Relaxed point defects in Nd2CoGe2 (C2/m)

Each is one defect in a periodic cell, named by the atoms that it adds and removes. Nearby atoms may have rearranged, and its site needn't be the most stable one. Unless it was free, the lattice is the bulk crystal's, which may come from another functional.

One Nd vacancy (Co10Ge20Nd19), relaxed in PBEsol:
49
Lattice="-5.0602 0 9.0401 -0.8186 0 -17.9617 10.5296 -10.5591 -9.0994" pbc="T T T"
Ge 6.626 -8.469 -21.279
Nd 5.513 -6.336 -19.521
Co 7.696 -8.421 -19.026
Ge 3.249 -4.236 -18.628
Ge 6.08 -8.442 -17.334
Ge 0.611 -2.117 -17.274
Co 1.618 -4.229 -16.903
Nd 3.847 -6.328 -16.472
Nd -1.624 0 -16.429
Ge 2.855 -8.424 -14.696
Ge 2.805 -4.18 -14.723
Nd 6.068 -8.527 -14.398
Nd 0.664 -6.346 -14.386
Nd 0.599 -2.032 -14.338
Nd 3.619 -6.266 -12.583
Ge 1.406 -4.179 -12.266
Nd 5.872 -8.516 -10.585
Nd 0.403 -2.043 -10.526
Nd -5.018 0 -10.435
Co 2.647 -4.212 -10.07
Co -2.834 -2.138 -9.927
Ge -1.918 0 -9.768
Ge 3.658 -6.323 -9.647
Ge 1.023 -4.208 -8.344
Co 7.502 -8.443 -7.996
Co 2.028 -6.33 -7.923
Co -3.442 0 -7.867
Nd 4.255 -8.484 -7.528
Nd -1.214 -2.076 -7.469
Ge 3.214 -6.379 -5.742
Ge -2.17 0 -5.638
Nd 1.074 -4.213 -5.405
Nd 4.106 -8.406 -3.612
Nd 4.029 -4.293 -3.603
Nd -1.364 -2.153 -3.553
Ge 1.815 -6.38 -3.286
Ge 1.975 -2.09 -3.258
Ge -3.431 0 -3.222
Nd 0.862 -4.223 -1.5
Co 3.057 -6.347 -1.09
Co -2.39 0 -1.015
Ge 4.063 -8.447 -0.674
Ge -1.406 -2.112 -0.615
Ge 1.433 -6.351 0.636
Ge -4.012 0 0.716
Co -3.028 -2.116 1.104
Nd -0.804 -4.231 1.549
Ge -1.796 -2.135 3.325
Nd -3.851 0 3.68

One Co vacancy (Co9Ge20Nd20), relaxed in PBEsol:
49
Lattice="-5.0602 0 9.0401 -0.8186 0 -17.9617 10.5296 -10.5591 -9.0994" pbc="T T T"
Ge 6.494 -8.434 -21.336
Nd 5.482 -6.331 -19.534
Co 7.707 -8.414 -19.172
Ge 3.204 -4.238 -18.656
Ge 6.083 -8.471 -17.41
Ge 0.613 -2.088 -17.35
Co 1.585 -4.194 -16.898
Nd 3.812 -6.318 -16.503
Nd -1.638 0 -16.403
Ge 2.805 -8.429 -14.711
Ge 2.834 -4.209 -14.716
Nd 6.108 -8.429 -14.436
Nd 0.623 -6.321 -14.411
Nd 0.639 -2.13 -14.377
Nd 3.629 -6.324 -12.606
Nd -1.837 0 -12.555
Ge 1.408 -4.221 -12.272
Nd 5.876 -8.459 -10.546
Nd 0.406 -2.1 -10.487
Nd -5.026 0 -10.417
Co 2.63 -4.202 -10.084
Co -2.823 -2.145 -10.072
Ge 3.614 -6.321 -9.675
Ge -1.951 0 -9.637
Ge 1.01 -4.226 -8.346
Co 7.479 -8.449 -7.984
Co 1.995 -6.365 -7.917
Nd 4.181 -8.502 -7.525
Nd -1.289 -2.057 -7.466
Ge 3.243 -6.35 -5.735
Nd 1.032 -4.238 -5.43
Ge -2.107 0 -5.448
Nd 4.049 -8.398 -3.559
Nd 4.039 -4.235 -3.625
Nd -1.42 -2.161 -3.5
Ge 1.818 -6.338 -3.291
Ge 1.843 -2.125 -3.315
Ge -3.582 0 -3.209
Nd 0.831 -4.228 -1.513
Co 3.04 -6.357 -1.103
Co -2.42 0 -0.978
Ge 4.053 -8.453 -0.649
Ge -1.417 -2.106 -0.59
Ge 1.42 -6.333 0.635
Ge -4.049 0 0.727
Co -3.051 -2.11 1.116
Nd -0.839 -4.241 1.518
Ge -1.846 -2.13 3.31
Nd -4.028 0 3.641

One Ge vacancy (Co10Ge19Nd20), relaxed in PBEsol:
49
Lattice="-5.0602 0 9.0401 -0.8186 0 -17.9617 10.5296 -10.5591 -9.0994" pbc="T T T"
Ge 6.457 -8.473 -21.411
Nd 5.519 -6.35 -19.559
Co 7.662 -8.258 -19.287
Ge 3.271 -4.279 -18.65
Ge 6.164 -8.482 -17.433
Ge 0.694 -2.077 -17.373
Co 1.6 -4.235 -16.933
Nd 3.823 -6.352 -16.488
Nd -1.662 0 -16.405
Ge 2.819 -4.181 -14.766
Ge 2.823 -8.465 -14.655
Nd 6.069 -8.492 -14.469
Nd 0.613 -6.363 -14.435
Nd 0.6 -2.067 -14.41
Nd 3.631 -6.318 -12.605
Ge 1.441 -4.235 -12.35
Nd -1.887 0 -11.915
Nd 5.977 -8.382 -10.581
Nd 0.507 -2.177 -10.522
Co -2.868 -2.301 -10.188
Co 2.636 -4.197 -10.095
Ge 3.68 -6.28 -9.669
Ge 1.011 -4.218 -8.359
Co 7.486 -8.454 -7.994
Co 2.009 -6.324 -7.952
Nd 4.117 -8.562 -7.677
Nd -1.352 -1.997 -7.618
Co -3.758 0 -7.41
Ge 3.229 -6.378 -5.785
Ge -2.191 0 -5.565
Nd 1.022 -4.196 -5.455
Nd 4.052 -8.418 -3.612
Nd 4.041 -4.241 -3.624
Nd -1.417 -2.141 -3.553
Ge 1.85 -6.324 -3.369
Ge 1.806 -2.086 -3.39
Ge -3.557 0 -3.219
Nd 0.869 -4.209 -1.538
Co 3.045 -6.362 -1.114
Co -2.397 0 -1.035
Ge 4.062 -8.453 -0.673
Ge -1.408 -2.106 -0.614
Ge 1.421 -6.341 0.622
Ge -4.084 0 0.615
Co -3.044 -2.105 1.105
Nd -0.828 -4.207 1.533
Ge -1.828 -2.094 3.366
Nd -4.025 0 3.551
Nd -4.24 0 7.558
